Relaxed structures: Al0.0625Ga0.9375P0.625Sb0.375/AlAs on GaAs(001)

Each layer is strained to the substrate's lattice, and an alloy is one quasirandom cell.

A superlattice of the two layers (Al26As24Ga22P13Sb11), relaxed in r2SCAN:
96
Lattice="7.9917 0 0 0 7.9917 0 0 0 34.1963" pbc="T T T"
Ga 4.113 -0.001 0.628
Ga 4.116 3.996 0.622
Al 7.82 0.034 0.661
Ga 7.84 3.948 0.676
Sb 2 0.044 2.102
P 5.953 0.029 2.099
Sb 2.009 3.96 2.108
P 5.954 3.969 2.092
Ga 5.973 5.992 3.368
Ga 5.89 2 3.497
Ga 1.981 6 3.62
Ga 2.163 1.998 3.755
P 4.079 1.997 5.067
Sb 7.965 1.998 5.093
Sb 4.044 5.991 5.085
Sb 7.916 5.994 5.1
Ga 4.035 0.147 6.538
Ga 4.033 3.844 6.537
Ga 7.982 0.008 6.707
Ga 7.982 3.989 6.707
P 2.058 0.041 7.922
P 5.955 0.043 7.929
P 2.059 3.953 7.92
P 5.953 3.952 7.925
Ga 5.875 5.991 9.14
Ga 2.164 5.991 9.191
Ga 2.016 1.998 9.313
Ga 5.979 2 9.267
P 4.035 1.998 10.604
P 7.949 2 10.588
P 4.055 5.994 10.6
Sb 7.981 5.991 10.636
Ga 4.101 0.005 11.91
Ga 4.104 3.991 11.906
Al 7.834 0.186 12.063
Ga 7.855 3.821 12.064
P 5.92 0.056 13.421
P 5.928 3.944 13.41
Sb 2.032 0.072 13.46
Sb 2.038 3.931 13.462
Ga 5.971 5.992 14.656
Ga 5.847 2.003 14.839
Ga 1.978 5.998 14.942
Ga 2.208 1.999 15.145
Sb 7.947 2 16.398
Sb 4.06 5.991 16.401
Sb 7.892 5.995 16.404
P 4.107 1.999 16.485
Al 4.045 0.12 17.915
Al 4.044 3.875 17.918
Al 7.952 0.009 18.037
Al 7.953 3.989 18.038
As 2.033 0.02 19.337
As 2.033 3.976 19.339
As 5.963 0.021 19.427
As 5.963 3.976 19.428
Al 2.03 5.995 20.741
Al 2 1.998 20.781
Al 5.988 1.998 20.841
Al 5.965 5.994 20.799
As 0.013 1.998 22.204
As 3.979 1.998 22.216
As 0.015 5.994 22.152
As 3.982 5.994 22.209
Al 3.988 -0.001 23.612
Al 0.003 4.008 23.59
Al 3.988 3.997 23.612
Al 0.003 7.98 23.59
As 1.99 3.999 25.007
As 5.996 3.999 25.005
As 1.989 7.989 25.007
As 5.997 7.989 25.005
Al 1.992 1.998 26.405
Al 5.992 1.998 26.416
Al 1.991 5.994 26.407
Al 5.991 5.994 26.418
As 0.005 1.998 27.817
As 3.983 1.997 27.82
As 0.004 5.994 27.816
As 3.981 5.994 27.813
Al 0.01 -0.001 29.22
Al 0.011 3.997 29.219
Al 3.972 4.002 29.223
Al 3.973 7.985 29.227
As 5.99 4.004 30.587
As 5.992 7.983 30.591
As 1.988 4.002 30.665
As 1.986 7.985 30.667
Al 5.983 2.001 31.963
Al 6.008 5.991 31.997
Al 1.99 1.999 32.072
Al 1.976 5.992 32.1
As 4.039 1.997 33.411
As 7.927 1.993 33.411
As 4.042 5.995 33.418
As 7.935 5.988 33.49
